Relaxed structures: Cmcm AgCuS(010) on I-42d CuInSe2(110)

3 cells of AgCuS(010) on 2 of CuInSe2(110), with [001] along [1-10]; the film is strained by +0.9% and −1.6% in the plane and +0.9% along its normal. The learned potential PET-MAD placed the film on the substrate, for up to three pairs of terminations. DFT then relaxed up to 6 Å on each side of the interface, with the rest of the substrate held and the rest of the film rigid, and the same atoms of each slab alone.

The interface (42 Ag, 64 Cu, 22 In, 42 S and 44 Se atoms), relaxed in r2SCAN+rVV10:
214
Lattice="4.7131 6.689 0 -9.4933 6.689 0 0 0 60.48" pbc="T T F"
Se -6.941 7.616 7.628
Se 0.162 7.616 7.628
Se -2.388 4.078 7.795
Se -4.778 10.767 7.795
In -9.012 6.515 8.5
In -1.908 6.515 8.5
Cu -6.826 9.763 8.516
Cu 0.277 9.763 8.516
Cu -6.184 6.815 9.737
Cu 0.919 6.815 9.737
Se -5.91 4.343 9.84
Se 1.193 4.343 9.84
In -1.187 3.265 9.942
In -3.577 9.954 9.942
Se -3.761 7.378 10.072
Se 3.342 7.378 10.072
Se -7.209 7.451 11.841
Se -0.106 7.451 11.841
Cu -2.399 6.683 11.948
Cu 4.705 6.683 11.948
In -4.744 3.377 11.964
In 2.359 3.377 11.964
Se -2.302 4.273 12.099
Se -4.692 10.962 12.099
Se -1.115 0.937 13.889
Se -3.506 7.626 13.889
Cu -1.195 3.345 14.013
In -5.942 6.689 14.013
In 1.161 6.689 14.013
Cu -3.585 10.034 14.013
Se 1.099 4.08 14.136
Se -1.291 10.769 14.136
Se -2.453 4.08 15.935
Se -4.843 10.769 15.935
In 0 0 16.058
Cu -4.747 3.344 16.058
Cu 2.357 3.344 16.058
In -2.39 6.689 16.058
Se -7.057 7.626 16.182
Se 0.046 7.626 16.182
Se -5.862 4.282 17.98
Se 1.241 4.282 17.98
In -1.195 3.345 18.104
Cu -5.942 6.689 18.104
Cu 1.161 6.689 18.104
In -3.585 10.034 18.104
Se -3.648 7.424 18.228
Se 3.455 7.424 18.228
Se -7.199 7.424 20.026
Se -0.096 7.424 20.026
Cu 0 0 20.15
In -4.747 3.344 20.15
In 2.357 3.344 20.15
Cu -2.39 6.689 20.15
Se -2.31 4.282 20.273
Se -4.701 10.971 20.273
Se -1.115 0.937 22.072
Se -3.506 7.626 22.072
Cu -1.195 3.345 22.195
In -5.942 6.689 22.195
In 1.161 6.689 22.195
Cu -3.585 10.034 22.195
Se 1.099 4.08 22.319
Se -1.291 10.769 22.319
Se -2.487 4.125 24.061
Se -4.798 10.753 24.115
In 4.689 6.655 24.23
Cu -7.084 10.021 24.201
Cu -0.049 10.021 24.242
In -2.425 6.723 24.26
Se -7.072 7.61 24.372
Se 0.014 7.618 24.391
In -0.96 3.375 26.035
Se -5.815 4.242 26.217
Se 1.431 4.261 26.189
Se 3.253 7.512 26.219
Cu -5.997 6.652 26.312
Cu 0.979 6.6 26.369
Se -3.726 7.511 26.41
In -3.599 10.133 26.363
Cu -2.032 6.665 27.734
Se -7.369 7.598 27.969
Cu -0.182 0.242 28.104
In 0.249 9.68 28.071
Se -2.154 4.331 28.153
Se -4.803 11.18 28.381
Se 0.041 7.162 28.598
In 2.178 3.562 28.729
S -1.196 1.301 29.977
Ag -0.233 3.794 30.172
S -6.947 7.081 30.224
S -4.694 3.72 30.438
Ag -2.836 5.51 30.625
Ag -3.584 11.562 30.702
Cu -2.665 2.696 30.959
Cu -5.68 5.555 31.008
Cu -0.463 6.67 30.999
Cu 0.686 1.145 31.13
Cu 2.129 3.99 31.324
Ag 2.225 6.728 31.557
Cu -3.752 9.059 32.236
S -2.412 7.344 32.332
S -5.254 10.629 32.364
S 0.576 5.21 32.467
Ag -6.376 8.347 32.451
Ag -0.711 9.128 32.461
S -2.706 3.209 33.193
S 0.441 1.068 33.318
S -5.879 5.504 33.26
Cu -4.304 4.285 34.332
Ag 3.685 6.078 34.301
Cu -1.135 2.204 34.383
Ag -1.627 5.026 34.448
Cu -7.457 6.609 34.367
Ag -2.404 10.482 34.476
Ag -4.697 7.184 34.569
Cu -1.988 7.717 34.616
Ag 0.952 8.162 34.578
Cu -5.129 10.008 34.6
Ag 1.583 2.677 34.744
Cu 1.075 5.396 34.695
S 2.742 4.432 35.898
S -0.422 6.662 35.898
S -3.586 8.892 35.898
S -1.2 2.205 36.594
S -4.364 4.435 36.594
S -7.529 6.664 36.594
Cu 0.383 1.09 37.72
Cu -2.782 3.32 37.72
Cu -5.946 5.549 37.72
Ag -0.019 3.878 37.935
Ag -3.183 6.108 37.935
Ag 2.336 7.224 37.945
Ag -6.348 8.337 37.935
Ag -0.829 9.454 37.945
Ag -3.993 11.684 37.945
Cu 2.741 4.435 38.163
Cu -0.423 6.664 38.163
Cu -3.588 8.894 38.163
S 1.16 5.547 39.288
S -2.004 7.777 39.288
S -5.169 10.007 39.288
S 0.382 1.09 39.984
S -2.782 3.32 39.984
S -5.946 5.55 39.984
Cu -1.199 2.205 41.11
Cu -4.364 4.435 41.11
Cu -7.528 6.664 41.11
Ag 1.563 2.763 41.325
Ag -1.601 4.993 41.325
Ag 3.918 6.109 41.335
Ag -4.766 7.223 41.325
Ag 0.754 8.339 41.335
Ag -2.411 10.569 41.335
Cu 1.159 5.549 41.553
Cu -2.005 7.779 41.553
Cu -5.17 10.009 41.553
S 2.742 4.432 42.678
S -0.422 6.662 42.678
S -3.586 8.892 42.678
S -1.2 2.205 43.374
S -4.364 4.435 43.374
S -7.529 6.664 43.374
Cu 0.383 1.09 44.5
Cu -2.782 3.32 44.5
Cu -5.946 5.549 44.5
Ag -0.019 3.878 44.715
Ag -3.183 6.108 44.715
Ag 2.336 7.224 44.725
Ag -6.348 8.337 44.715
Ag -0.829 9.454 44.725
Ag -3.993 11.684 44.725
Cu 2.741 4.435 44.943
Cu -0.423 6.664 44.943
Cu -3.588 8.894 44.943
S 1.16 5.547 46.068
S -2.004 7.777 46.068
S -5.169 10.007 46.068
S 0.382 1.09 46.764
S -2.782 3.32 46.764
S -5.946 5.55 46.764
Cu -1.203 2.202 47.905
Cu -4.367 4.431 47.905
Cu -7.531 6.661 47.905
Ag 1.582 2.784 48.052
Ag -1.583 5.014 48.052
Ag 3.9 6.085 48.058
Ag -4.747 7.244 48.052
Ag 0.736 8.315 48.058
Ag -2.428 10.545 48.058
Cu 1.162 5.543 48.33
Cu -2.003 7.773 48.33
Cu -5.167 10.003 48.33
S 2.746 4.43 49.45
S -0.418 6.66 49.45
S -3.583 8.889 49.45
S -1.195 2.214 50.208
S -4.359 4.444 50.208
S -7.524 6.673 50.208
Cu 0.369 1.071 51.022
Cu -2.795 3.301 51.022
Cu -5.96 5.531 51.022
Ag 0.015 3.926 51.483
Ag -3.149 6.155 51.483
Ag 2.301 7.181 51.479
Ag -6.314 8.385 51.483
Ag -0.864 9.411 51.479
Ag -4.028 11.64 51.479
Cu 2.741 4.435 51.775
Cu -0.424 6.664 51.775
Cu -3.588 8.894 51.775
S 1.163 5.553 52.878
S -2.002 7.783 52.878
S -5.166 10.013 52.878

The strained slab of Cmcm AgCuS(010) alone (42 Ag, 42 Cu and 42 S atoms), relaxed in r2SCAN+rVV10:
126
Lattice="4.7131 6.689 0 -9.4933 6.689 0 0 0 38.4" pbc="T T F"
S -1.325 2.105 7.703
S -4.337 4.529 7.7
S -7.628 6.555 7.713
Cu 0.382 1.154 8.726
Cu -2.837 3.31 8.771
Cu -5.984 5.542 8.777
Ag -0.23 3.904 8.929
Ag -6.333 8.207 8.956
Ag -0.793 9.561 9.036
Ag -3.211 6.141 9.125
Ag 2.441 7.13 9.199
Ag -4.173 11.788 9.195
Cu -0.608 6.321 10.2
Cu -3.964 8.719 10.227
S 1.261 5.319 10.295
S -1.988 7.936 10.324
S -5.547 10.125 10.303
Cu 1.681 3.072 10.647
S 0.466 1.217 11.105
S -2.8 3.315 11.101
S -5.954 5.543 11.105
Cu -1.199 2.218 12.193
Cu -4.407 4.383 12.219
Cu -7.53 6.672 12.197
Ag 3.872 6.087 12.265
Ag 0.826 8.248 12.386
Ag -2.509 10.608 12.398
Ag -1.692 5.002 12.513
Ag -4.736 7.152 12.509
Cu 1.104 5.451 12.577
Cu -1.96 7.816 12.617
Cu -5.205 9.925 12.56
Ag 1.381 2.511 13.261
S 2.754 4.445 13.789
S -0.41 6.675 13.789
S -3.575 8.905 13.789
S -1.188 2.218 14.485
S -4.352 4.448 14.485
S -7.517 6.677 14.485
Cu 0.395 1.103 15.61
Cu -2.77 3.333 15.61
Cu -5.934 5.562 15.61
Ag -0.007 3.891 15.826
Ag -3.172 6.121 15.826
Ag 2.348 7.237 15.835
Ag -6.336 8.35 15.826
Ag -0.817 9.467 15.835
Ag -3.981 11.697 15.835
Cu 2.753 4.448 16.054
Cu -0.411 6.677 16.054
Cu -3.576 8.907 16.054
S 1.172 5.56 17.179
S -1.992 7.79 17.179
S -5.157 10.02 17.179
S 0.394 1.103 17.875
S -2.77 3.333 17.875
S -5.935 5.563 17.875
Cu -1.188 2.218 19
Cu -4.352 4.448 19
Cu -7.517 6.677 19
Ag 1.575 2.776 19.216
Ag -1.589 5.006 19.216
Ag 3.93 6.122 19.225
Ag -4.754 7.236 19.216
Ag 0.765 8.352 19.225
Ag -2.399 10.582 19.225
Cu 1.171 5.562 19.444
Cu -1.994 7.792 19.444
Cu -5.158 10.022 19.444
S 2.754 4.445 20.569
S -0.41 6.675 20.569
S -3.575 8.905 20.569
S -1.188 2.218 21.265
S -4.352 4.448 21.265
S -7.517 6.677 21.265
Cu 0.395 1.103 22.39
Cu -2.77 3.333 22.39
Cu -5.934 5.562 22.39
Ag -0.007 3.891 22.606
Ag -3.172 6.121 22.606
Ag 2.348 7.237 22.615
Ag -6.336 8.35 22.606
Ag -0.817 9.467 22.615
Ag -3.981 11.697 22.615
Cu 2.753 4.448 22.834
Cu -0.411 6.677 22.834
Cu -3.576 8.907 22.834
S 1.172 5.56 23.959
S -1.992 7.79 23.959
S -5.157 10.02 23.959
S 0.394 1.103 24.655
S -2.77 3.333 24.655
S -5.935 5.563 24.655
Cu -1.191 2.215 25.796
Cu -4.355 4.444 25.796
Cu -7.52 6.674 25.796
Ag 1.594 2.797 25.943
Ag -1.571 5.027 25.943
Ag 3.912 6.098 25.949
Ag -4.735 7.257 25.943
Ag 0.748 8.328 25.949
Ag -2.417 10.558 25.949
Cu 1.173 5.556 26.221
Cu -1.991 7.786 26.221
Cu -5.155 10.016 26.221
S 2.758 4.443 27.34
S -0.407 6.673 27.34
S -3.571 8.902 27.34
S -1.183 2.227 28.099
S -4.348 4.457 28.099
S -7.512 6.686 28.099
Cu 0.381 1.084 28.912
Cu -2.783 3.314 28.912
Cu -5.948 5.544 28.912
Ag 0.027 3.939 29.374
Ag -3.137 6.168 29.374
Ag 2.313 7.194 29.37
Ag -6.302 8.398 29.374
Ag -0.852 9.423 29.37
Ag -4.016 11.653 29.37
Cu 2.752 4.448 29.666
Cu -0.412 6.677 29.666
Cu -3.576 8.907 29.666
S 1.174 5.566 30.769
S -1.99 7.796 30.769
S -5.154 10.026 30.769
